Relaxed structures: Pmmn Cu3Sn(100) on P3121 Te(10-10)

5 cells of Cu3Sn(100) on 5 of Te(10-10), with [01-1] along [1-21-3]; the film is strained by +3.0% and −0.6% in the plane and −0.8% along its normal. The learned potential PET-MAD placed the film on the substrate, for up to three pairs of terminations. DFT then relaxed up to 6 Å on each side of the interface, with the rest of the substrate held and the rest of the film rigid, and the same atoms of each slab alone.

The interface (90 Cu, 30 Sn and 90 Te atoms), relaxed in r2SCAN+rVV10:
210
Lattice="4.4666 5.9503 0 -13.3997 11.9007 0 0 0 48" pbc="T T F"
Te -6.184 5.838 6.81
Te -1.718 5.838 6.81
Te 2.749 5.838 6.81
Te -10.651 11.788 6.81
Te -6.184 11.788 6.81
Te 1.069 1.902 7.723
Te -7.864 7.852 7.723
Te -3.398 7.852 7.723
Te 1.069 7.852 7.723
Te -7.864 13.802 7.723
Te -1.65 3.876 8.835
Te 2.817 3.876 8.835
Te -10.583 9.827 8.835
Te -6.116 9.827 8.835
Te -1.65 9.826 8.835
Te -3.894 5.936 10.731
Te 0.573 5.936 10.731
Te -12.827 11.886 10.731
Te -8.36 11.886 10.731
Te -3.894 11.886 10.731
Te -1.185 1.983 11.744
Te -5.651 7.934 11.744
Te -1.185 7.934 11.744
Te -10.118 13.884 11.744
Te -5.651 13.884 11.744
Te -3.874 3.967 12.77
Te 0.592 3.967 12.77
Te -8.341 9.917 12.77
Te -3.874 9.917 12.77
Te -8.341 15.868 12.77
Te -6.107 5.95 14.586
Te -1.641 5.95 14.586
Te 2.826 5.95 14.586
Te -10.574 11.901 14.586
Te -6.107 11.901 14.586
Te 1.048 1.983 15.612
Te -7.885 7.934 15.612
Te -3.418 7.934 15.612
Te 1.048 7.934 15.612
Te -7.885 13.884 15.612
Te -1.641 3.967 16.638
Te 2.826 3.967 16.638
Te -10.574 9.917 16.638
Te -6.107 9.917 16.638
Te -1.641 9.917 16.638
Te -3.874 5.95 18.454
Te 0.592 5.95 18.454
Te -12.807 11.901 18.454
Te -8.341 11.901 18.454
Te -3.874 11.901 18.454
Te -1.185 1.983 19.48
Te -5.651 7.934 19.48
Te -1.185 7.934 19.48
Te -10.118 13.884 19.48
Te -5.651 13.884 19.48
Te -3.874 3.967 20.507
Te 0.592 3.967 20.507
Te -8.341 9.917 20.507
Te -3.874 9.917 20.507
Te -8.341 15.868 20.507
Te -6.107 5.95 22.323
Te -1.641 5.95 22.323
Te 2.826 5.95 22.323
Te -10.574 11.901 22.323
Te -6.107 11.901 22.323
Te 1.048 1.983 23.349
Te -7.885 7.934 23.349
Te -3.418 7.934 23.349
Te 1.048 7.934 23.349
Te -7.885 13.884 23.349
Te -1.616 4 24.336
Te -10.551 9.932 24.33
Te -1.615 10.013 24.409
Te 3.05 4.218 24.488
Te -6.082 9.947 24.458
Te 0.353 0.576 25.643
Te -3.743 6.433 26.06
Te -4.222 11.994 26.098
Te 0.653 6.127 26.183
Te -8.69 11.815 26.352
Te -5.791 7.942 27.067
Te -6.327 13.439 27.064
Te -10.608 13.898 27.11
Te 0.307 3.784 27.59
Te -0.875 7.762 28.107
Te -8.585 15.797 28.163
Te -8.525 9.479 28.41
Te -3.08 10.456 28.452
Te -2.94 4.867 28.626
Te 2.929 7.047 28.859
Sn -5.627 8.244 30.101
Cu -1.498 6.364 30.238
Sn -6.419 12.874 30.179
Sn 0.79 4.498 30.34
Cu 3.545 4.913 30.301
Cu 0.801 7.187 30.304
Sn -11.575 11.739 30.306
Cu -8.284 7.499 30.449
Cu -2.93 8.563 30.382
Cu -4.647 10.887 30.432
Cu -10.685 14.335 30.411
Cu 0.204 1.859 30.531
Cu -1.921 3.188 30.507
Cu -4 6.249 30.513
Sn -0.359 9.548 30.469
Cu -9.99 9.609 30.499
Cu -7.206 10.313 30.475
Cu -2.069 11.645 30.481
Cu -8.97 12.096 30.512
Cu -8.137 14.886 30.498
Cu -1.458 7.891 32.399
Cu -0.429 3.289 32.539
Cu 2.355 3.948 32.465
Sn -2.318 5.247 32.495
Cu 0.335 6.121 32.511
Sn 3.112 6.623 32.49
Cu -6.768 7.007 32.535
Cu -4.018 7.619 32.524
Cu 1.182 8.54 32.509
Cu -5.783 9.867 32.514
Cu -4.893 12.334 32.52
Cu -6.677 14.576 32.531
Cu -8.432 16.494 32.486
Cu -5.015 5.243 32.596
Sn -8.424 9.081 32.631
Sn -3.1 10.217 32.589
Cu -10.252 11.077 32.577
Cu -7.544 11.681 32.584
Cu -12.013 13.363 32.617
Sn -9.304 13.74 32.597
Cu -1.959 3.616 34.636
Sn 0.708 4.519 34.633
Cu 3.437 4.915 34.636
Cu -1.055 6.617 34.608
Sn -5.538 8.125 34.642
Sn -0.236 9.293 34.616
Cu -0.128 1.877 34.662
Cu -3.75 6.031 34.657
Cu 1.539 7.181 34.65
Cu -8.182 7.27 34.679
Cu -2.813 8.427 34.652
Cu -10.041 9.609 34.681
Cu -7.214 10.262 34.694
Cu -4.664 10.824 34.665
Cu -1.922 11.443 34.677
Sn -11.806 11.695 34.679
Cu -9.062 11.994 34.678
Sn -6.43 12.91 34.659
Cu -10.895 14.409 34.651
Cu -8.155 15.038 34.653
Sn -2.212 5.427 36.732
Sn 3.148 6.617 36.732
Sn -8.465 8.998 36.732
Sn -3.105 10.188 36.732
Sn -9.359 13.758 36.732
Cu -0.482 3.305 36.777
Cu 2.251 3.939 36.778
Cu -4.936 5.07 36.794
Cu 0.424 6.26 36.794
Cu -6.736 6.875 36.777
Cu -4.003 7.509 36.778
Cu -1.376 8.065 36.777
Cu 1.357 8.699 36.778
Cu -5.829 9.83 36.794
Cu -10.256 11.079 36.778
Cu -7.629 11.636 36.777
Cu -4.896 12.27 36.778
Cu -12.082 13.4 36.794
Cu -6.722 14.591 36.794
Cu -8.522 16.396 36.777
Cu -0.222 1.833 38.881
Cu -1.961 3.801 38.861
Sn 0.695 4.5 38.888
Cu 3.399 4.992 38.861
Cu -3.677 5.991 38.878
Cu -1.116 6.594 38.881
Cu 1.682 7.181 38.878
Cu -8.214 7.372 38.861
Sn -5.558 8.07 38.888
Cu -2.854 8.562 38.861
Sn -0.198 9.26 38.888
Cu -9.931 9.561 38.878
Cu -7.369 10.164 38.881
Cu -4.571 10.751 38.878
Cu -2.009 11.354 38.881
Sn -11.811 11.64 38.888
Cu -9.107 12.132 38.861
Sn -6.451 12.831 38.888
Cu -10.824 14.321 38.878
Cu -8.262 14.924 38.881
Cu -3.051 2.751 40.904
Cu -0.514 3.299 40.923
Cu 2.309 3.942 40.904
Cu -4.92 5.079 40.904
Cu 0.44 6.269 40.904
Cu -6.767 6.87 40.923
Cu -3.945 7.512 40.904
Cu -1.407 8.06 40.923
Cu -5.813 9.839 40.904
Cu -10.198 11.082 40.904
Cu -7.66 11.63 40.923
Cu -4.838 12.272 40.904
Cu -12.066 13.41 40.904
Cu -6.707 14.6 40.904
Cu -8.554 16.39 40.923
Sn -2.199 5.426 41.233
Sn 3.161 6.617 41.233
Sn -8.452 8.997 41.233
Sn -3.092 10.187 41.233
Sn -9.345 13.757 41.233

The strained slab of Pmmn Cu3Sn(100) alone (90 Cu and 30 Sn atoms), relaxed in r2SCAN+rVV10:
120
Lattice="4.4666 5.9503 0 -13.3997 11.9007 0 0 0 25.6" pbc="T T F"
Sn 0.704 4.548 7.281
Sn -5.551 8.118 7.28
Sn -0.192 9.307 7.28
Sn -11.807 11.689 7.281
Sn -6.446 12.88 7.281
Cu -0.111 1.919 7.584
Cu -1.95 3.694 7.585
Cu 3.41 4.873 7.587
Cu -3.798 6.014 7.58
Cu -1.009 6.667 7.581
Cu 1.552 7.212 7.583
Cu -2.842 8.438 7.587
Cu -10.062 9.593 7.583
Cu -7.263 10.246 7.583
Cu -4.707 10.779 7.583
Cu -1.891 11.439 7.584
Cu -9.098 12.024 7.586
Cu -3.736 13.202 7.587
Cu -10.947 14.346 7.582
Cu -8.156 15.001 7.583
Cu -0.397 3.367 9.618
Cu 2.167 3.944 9.617
Cu -4.915 4.967 9.646
Sn -2.21 5.444 9.615
Cu 0.445 6.158 9.646
Sn 3.15 6.633 9.608
Cu -6.65 6.936 9.618
Cu -4.088 7.513 9.616
Cu -1.285 8.126 9.615
Cu 1.277 8.707 9.617
Sn -8.465 9.012 9.61
Cu -5.81 9.727 9.646
Sn -3.104 10.202 9.605
Cu -10.337 11.086 9.617
Cu -7.543 11.697 9.617
Cu -4.979 12.274 9.617
Cu -12.062 13.299 9.646
Sn -9.358 13.774 9.615
Cu -6.703 14.489 9.647
Cu -8.434 16.457 9.617
Cu -0.124 1.908 11.728
Cu -1.936 3.678 11.711
Cu 3.423 4.87 11.709
Cu -3.774 6.029 11.731
Cu -1.015 6.672 11.729
Cu 1.59 7.218 11.729
Cu -2.83 8.44 11.707
Cu -10.025 9.597 11.729
Cu -7.269 10.239 11.728
Cu -4.663 10.787 11.728
Cu -1.913 11.428 11.727
Cu -9.082 12.007 11.71
Cu -3.723 13.2 11.71
Cu -10.92 14.36 11.731
Cu -8.163 15.001 11.729
Sn 0.697 4.545 11.785
Sn -5.556 8.114 11.785
Sn -0.195 9.305 11.785
Sn -11.809 11.685 11.785
Sn -6.449 12.874 11.785
Sn -2.209 5.424 13.817
Sn 3.151 6.614 13.817
Sn -8.462 8.994 13.817
Sn -3.102 10.184 13.817
Sn -9.355 13.755 13.817
Cu -0.479 3.302 13.862
Cu 2.254 3.936 13.863
Cu -4.932 5.067 13.879
Cu 0.427 6.257 13.879
Cu -6.732 6.872 13.862
Cu -3.999 7.506 13.863
Cu -1.373 8.062 13.862
Cu 1.36 8.696 13.863
Cu -5.826 9.827 13.879
Cu -10.253 11.076 13.863
Cu -7.626 11.632 13.862
Cu -4.893 12.266 13.863
Cu -12.079 13.397 13.879
Cu -6.719 14.587 13.879
Cu -8.519 16.393 13.862
Cu -1.958 3.798 15.946
Cu 3.402 4.988 15.946
Cu -8.211 7.368 15.946
Cu -2.851 8.559 15.946
Cu -9.104 12.129 15.946
Cu -0.219 1.83 15.966
Sn 0.698 4.497 15.972
Cu -3.674 5.987 15.963
Cu -1.112 6.59 15.966
Cu 1.686 7.178 15.963
Sn -5.555 8.067 15.972
Sn -0.195 9.257 15.972
Cu -9.927 9.558 15.963
Cu -7.366 10.161 15.966
Cu -4.567 10.748 15.963
Cu -2.006 11.351 15.966
Sn -11.808 11.637 15.972
Sn -6.448 12.827 15.972
Cu -10.821 14.318 15.963
Cu -8.259 14.921 15.966
Cu -3.048 2.748 17.989
Cu -0.511 3.296 18.008
Cu 2.312 3.938 17.989
Cu -4.917 5.076 17.989
Cu 0.443 6.266 17.989
Cu -6.764 6.866 18.008
Cu -3.941 7.508 17.989
Cu -1.404 8.056 18.008
Cu -5.81 9.836 17.989
Cu -10.195 11.079 17.989
Cu -7.657 11.627 18.008
Cu -4.835 12.269 17.989
Cu -12.063 13.406 17.989
Cu -6.703 14.597 17.989
Cu -8.551 16.387 18.008
Sn -2.196 5.423 18.318
Sn 3.164 6.613 18.318
Sn -8.449 8.993 18.318
Sn -3.089 10.184 18.318
Sn -9.342 13.754 18.318
